Relaxed crystal structures

RhPt2 (Pnma), relaxed in r2SCAN:
{"group": "Pnma", "cell": {"a": 5.514, "b": 2.755, "c": 11.744}, "sites": [["Pt", "4c", 0.1238, 0.25, 0.2495], ["Pt", "4c", 0.1275, 0.25, 0.5817], ["Rh", "4c", 0.1235, 0.25, 0.9196]]}

RhPt2 (Pnma), relaxed in PBE:
{"group": "Pnma", "cell": {"a": 5.545, "b": 2.78, "c": 11.77}, "sites": [["Pt", "4c", 0.1231, 0.25, 0.2506], ["Pt", "4c", 0.1285, 0.25, 0.5814], ["Rh", "4c", 0.1231, 0.25, 0.9187]]}
